Relaxed structures from a DFT study of cyclo[CCHCHCHCH] adsorbed on Al/Rh-terminated RhAl(110)

They can include metastable forms and reference structures, such as a clean host or a free molecule. Learned potentials proposed many of the starting structures, and made any amorphous part.

A slab (Al32C5H4Rh32), relaxed in rev-vdW-DF2 with the first 32 atoms held:
73
Lattice="10.3569 0 0 -3.4523 9.7646 0 0 0 22.5" pbc="T T F"
Rh 0.863 1.221 6
Al 3.452 1.221 6
Rh 6.042 1.221 6
Al 8.631 1.221 6
Al 0 3.662 6
Rh 2.589 3.662 6
Al 5.178 3.662 6
Rh 7.768 3.662 6
Rh -0.863 6.103 6
Al 1.726 6.103 6
Rh 4.315 6.103 6
Al 6.905 6.103 6
Al -1.726 8.544 6
Rh 0.863 8.544 6
Al 3.452 8.544 6
Rh 6.042 8.544 6
Al 0 0 8.114
Rh 2.589 0 8.114
Al 5.178 0 8.114
Rh 7.768 0 8.114
Rh -0.863 2.441 8.114
Al 1.726 2.441 8.114
Rh 4.315 2.441 8.114
Al 6.905 2.441 8.114
Al -1.726 4.882 8.114
Rh 0.863 4.882 8.114
Al 3.452 4.882 8.114
Rh 6.042 4.882 8.114
Rh -2.589 7.324 8.114
Al 0 7.324 8.114
Rh 2.589 7.324 8.114
Al 5.179 7.324 8.114
Rh 0.856 1.228 10.185
Al 3.451 1.222 10.242
Rh 6.047 1.214 10.178
Al 8.627 1.213 10.243
Rh 2.58 3.667 10.185
Al 5.18 3.66 10.228
Rh 7.789 3.665 10.215
Rh -0.858 6.083 10.214
Al 1.733 6.11 10.243
Rh 4.31 6.111 10.181
Al -1.725 8.544 10.228
Rh 0.871 8.541 10.178
Al 3.453 8.544 10.246
Rh 6.032 8.547 10.181
Al -0.004 3.665 10.286
Al 6.909 6.1 10.252
Rh 4.326 2.438 12.239
Rh 6.008 4.877 12.238
Rh -2.595 7.358 12.238
Rh -0.856 9.757 12.239
Rh 7.762 0.002 12.254
Rh -0.803 2.386 12.304
Rh 0.936 4.847 12.303
Rh 2.586 7.329 12.253
Al 0.016 0 12.423
Al 5.176 0.002 12.418
Al 6.905 2.455 12.376
Al 3.458 4.868 12.422
Al -0.013 7.321 12.374
Al 5.179 7.324 12.411
Al 1.786 2.4 12.516
Al 8.491 4.982 12.706
C -0.729 4.185 14.12
C -0.752 2.779 14.501
C 0.584 4.684 14.502
H 8.689 2.27 14.811
H 0.753 5.72 14.806
C 0.534 2.456 15.114
C 1.326 3.586 15.114
H 0.804 1.483 15.525
H 2.333 3.664 15.524

A slab (Al32C5H4Rh32), relaxed in rev-vdW-DF2 with the first 32 atoms held:
73
Lattice="10.3569 0 0 -3.4523 9.7646 0 0 0 22.5" pbc="T T F"
Rh 0.863 1.221 6
Al 3.452 1.221 6
Rh 6.042 1.221 6
Al 8.631 1.221 6
Al 0 3.662 6
Rh 2.589 3.662 6
Al 5.178 3.662 6
Rh 7.768 3.662 6
Rh -0.863 6.103 6
Al 1.726 6.103 6
Rh 4.315 6.103 6
Al 6.905 6.103 6
Al -1.726 8.544 6
Rh 0.863 8.544 6
Al 3.452 8.544 6
Rh 6.042 8.544 6
Al 0 0 8.114
Rh 2.589 0 8.114
Al 5.178 0 8.114
Rh 7.768 0 8.114
Rh -0.863 2.441 8.114
Al 1.726 2.441 8.114
Rh 4.315 2.441 8.114
Al 6.905 2.441 8.114
Al -1.726 4.882 8.114
Rh 0.863 4.882 8.114
Al 3.452 4.882 8.114
Rh 6.042 4.882 8.114
Rh -2.589 7.324 8.114
Al 0 7.324 8.114
Rh 2.589 7.324 8.114
Al 5.179 7.324 8.114
Rh 0.87 1.214 10.185
Al 3.456 1.229 10.243
Rh 6.036 1.227 10.178
Al 8.632 1.22 10.242
Al -0.002 3.663 10.228
Rh 2.598 3.66 10.182
Al 5.178 3.662 10.246
Rh 7.76 3.665 10.178
Rh -0.868 6.124 10.214
Rh 4.32 6.095 10.181
Al 6.898 6.096 10.242
Rh 0.842 8.542 10.215
Al 3.451 8.545 10.229
Rh 6.051 8.54 10.185
Al 1.722 6.106 10.252
Al -1.722 8.541 10.286
Rh 7.757 0.004 12.239
Rh 9.486 2.45 12.239
Rh 0.868 4.849 12.238
Rh 2.622 7.33 12.238
Rh 2.529 0.057 12.302
Rh 4.321 2.44 12.253
Rh 6.044 4.878 12.253
Rh 7.695 7.36 12.302
Al 1.71 2.442 12.422
Al 6.907 2.44 12.417
Al -1.714 4.886 12.375
Al 3.452 4.883 12.411
Al 5.172 7.338 12.422
Al 1.727 9.752 12.375
Al 10.297 0.042 12.517
Al 0.138 7.225 12.709
C -0.998 8.028 14.122
C -2.314 7.534 14.501
C -0.972 9.434 14.501
H 3.397 0.179 14.807
H 7.869 6.5 14.808
C 1.193 -0.001 15.108
C -3.055 8.637 15.108
H 0.925 0.975 15.513
H 6.293 8.565 15.513

A slab (Al32C5H4Rh32), relaxed in rev-vdW-DF2 with the first 32 atoms held:
73
Lattice="10.3569 0 0 -3.4523 9.7646 0 0 0 22.5" pbc="T T F"
Rh 0.863 1.221 6
Al 3.452 1.221 6
Rh 6.042 1.221 6
Al 8.631 1.221 6
Al 0 3.662 6
Rh 2.589 3.662 6
Al 5.178 3.662 6
Rh 7.768 3.662 6
Rh -0.863 6.103 6
Al 1.726 6.103 6
Rh 4.315 6.103 6
Al 6.905 6.103 6
Al -1.726 8.544 6
Rh 0.863 8.544 6
Al 3.452 8.544 6
Rh 6.042 8.544 6
Al 0 0 8.114
Rh 2.589 0 8.114
Al 5.178 0 8.114
Rh 7.768 0 8.114
Rh -0.863 2.441 8.114
Al 1.726 2.441 8.114
Rh 4.315 2.441 8.114
Al 6.905 2.441 8.114
Al -1.726 4.882 8.114
Rh 0.863 4.882 8.114
Al 3.452 4.882 8.114
Rh 6.042 4.882 8.114
Rh -2.589 7.324 8.114
Al 0 7.324 8.114
Rh 2.589 7.324 8.114
Al 5.179 7.324 8.114
Rh 0.868 1.214 10.187
Rh 6.033 1.228 10.187
Al 8.625 1.22 10.237
Al 0.001 3.654 10.238
Rh 2.592 3.653 10.182
Rh 7.753 3.679 10.213
Rh -0.875 6.107 10.211
Al 1.729 6.109 10.23
Rh 4.323 6.093 10.183
Rh 6.065 8.546 10.196
Rh 0.853 8.553 10.182
Al 3.448 8.55 10.239
Al 3.449 1.215 10.25
Al 5.169 3.655 10.254
Al 6.905 6.118 10.269
Al -1.732 8.542 10.261
Rh 7.745 0.022 12.248
Rh 9.499 2.402 12.235
Rh 0.9 4.888 12.227
Rh 2.569 7.333 12.242
Rh 4.306 2.436 12.259
Rh 6.006 4.928 12.307
Rh -0.881 9.752 12.265
Al 5.173 -0.001 12.442
Al 1.724 2.433 12.402
Al 6.897 2.457 12.448
Al -1.666 4.82 12.402
Al 3.45 4.898 12.418
Al -0.011 7.343 12.384
Rh 7.678 7.279 12.39
Al 5.108 7.386 12.381
Al 6.887 9.731 12.474
C 7.725 5.964 14.053
C 6.499 5.274 14.482
C -1.568 5.171 14.615
H -0.515 5.466 14.638
H 5.584 5.825 14.718
C 6.869 4.121 15.279
C 8.244 4.061 15.358
H 6.159 3.465 15.781
H 8.835 3.315 15.887

A slab (Al32C5H4Rh32), relaxed in rev-vdW-DF2 with the first 32 atoms held:
73
Lattice="10.3569 0 0 -3.4523 9.7646 0 0 0 22.5" pbc="T T F"
Rh 0.863 1.221 6
Al 3.452 1.221 6
Rh 6.042 1.221 6
Al 8.631 1.221 6
Al 0 3.662 6
Rh 2.589 3.662 6
Al 5.178 3.662 6
Rh 7.768 3.662 6
Rh -0.863 6.103 6
Al 1.726 6.103 6
Rh 4.315 6.103 6
Al 6.905 6.103 6
Al -1.726 8.544 6
Rh 0.863 8.544 6
Al 3.452 8.544 6
Rh 6.042 8.544 6
Al 0 0 8.114
Rh 2.589 0 8.114
Al 5.178 0 8.114
Rh 7.768 0 8.114
Rh -0.863 2.441 8.114
Al 1.726 2.441 8.114
Rh 4.315 2.441 8.114
Al 6.905 2.441 8.114
Al -1.726 4.882 8.114
Rh 0.863 4.882 8.114
Al 3.452 4.882 8.114
Rh 6.042 4.882 8.114
Rh -2.589 7.324 8.114
Al 0 7.324 8.114
Rh 2.589 7.324 8.114
Al 5.179 7.324 8.114
Rh 0.851 1.226 10.181
Al 3.448 1.215 10.23
Rh 6.05 1.22 10.182
Rh 2.582 3.671 10.21
Al 5.187 3.662 10.237
Rh 7.776 3.658 10.187
Rh -0.856 6.079 10.196
Rh 4.296 6.11 10.212
Al 6.904 6.108 10.237
Al -1.733 8.545 10.239
Rh 0.876 8.539 10.184
Rh 6.032 8.549 10.187
Al 8.635 1.224 10.25
Al 0 3.667 10.261
Al 1.712 6.097 10.269
Al 3.456 8.554 10.254
Rh 2.574 0.014 12.242
Rh 4.323 2.403 12.227
Rh 6.081 4.889 12.235
Rh 7.74 7.336 12.248
Rh 7.77 0.009 12.26
Rh -0.858 2.461 12.264
Rh 2.536 7.339 12.309
Al -0.001 0.004 12.443
Al 1.703 2.443 12.381
Al 6.912 2.444 12.402
Al 3.532 4.844 12.393
Rh 0.875 4.98 12.389
Al 5.161 7.324 12.448
Al -0.081 7.367 12.383
Al 1.712 9.759 12.419
Al -1.7 4.909 12.473
C 2.138 5.359 14.051
C 2.395 6.741 14.484
H 3.297 3.515 14.62
C 3.236 4.607 14.603
H 1.58 7.429 14.726
C 4.114 5.479 15.344
C 3.611 6.761 15.273
H 4.005 7.643 15.776
H 5.014 5.16 15.867

A slab (Al32C5H4Rh32), relaxed in rev-vdW-DF2 with the first 32 atoms held:
73
Lattice="10.3569 0 0 -3.4523 9.7646 0 0 0 22.5" pbc="T T F"
Rh 0.863 1.221 6
Al 3.452 1.221 6
Rh 6.042 1.221 6
Al 8.631 1.221 6
Al 0 3.662 6
Rh 2.589 3.662 6
Al 5.178 3.662 6
Rh 7.768 3.662 6
Rh -0.863 6.103 6
Al 1.726 6.103 6
Rh 4.315 6.103 6
Al 6.905 6.103 6
Al -1.726 8.544 6
Rh 0.863 8.544 6
Al 3.452 8.544 6
Rh 6.042 8.544 6
Al 0 0 8.114
Rh 2.589 0 8.114
Al 5.178 0 8.114
Rh 7.768 0 8.114
Rh -0.863 2.441 8.114
Al 1.726 2.441 8.114
Rh 4.315 2.441 8.114
Al 6.905 2.441 8.114
Al -1.726 4.882 8.114
Rh 0.863 4.882 8.114
Al 3.452 4.882 8.114
Rh 6.042 4.882 8.114
Rh -2.589 7.324 8.114
Al 0 7.324 8.114
Rh 2.589 7.324 8.114
Al 5.179 7.324 8.114
Rh 0.868 1.224 10.204
Rh 6.018 1.233 10.198
Al 8.619 1.21 10.233
Rh 2.579 3.663 10.222
Al 5.179 3.671 10.232
Rh 7.766 3.664 10.17
Rh -0.833 6.082 10.198
Rh 4.312 6.106 10.193
Al 6.918 6.115 10.232
Al -1.727 8.537 10.231
Rh 0.868 8.543 10.182
Rh 6.042 8.546 10.181
Al 3.454 8.554 10.242
Al 3.449 1.234 10.275
Al 0.004 3.651 10.257
Al 1.729 6.106 10.256
Rh 9.424 2.427 12.222
Rh 6.08 4.905 12.218
Rh -2.576 7.328 12.243
Rh 2.611 7.346 12.25
Rh -0.867 9.723 12.24
Rh 7.76 -0.001 12.251
Rh 4.411 2.465 12.289
Rh 0.835 4.906 12.313
Al 5.182 0.005 12.437
Al 6.918 2.43 12.435
Al 3.482 4.921 12.369
Al 8.614 4.895 12.41
Al -0.005 7.319 12.408
Al 5.213 7.353 12.436
Al 1.606 2.272 12.51
Al 6.871 9.73 12.456
C 1.936 3.547 13.982
C 3.398 3.693 14.167
H 4.027 2.782 14.339
C 1.34 4.665 14.63
H 0.289 4.754 14.903
C 3.617 4.887 14.97
C 2.387 5.476 15.218
H 4.585 5.231 15.332
H 2.224 6.372 15.815
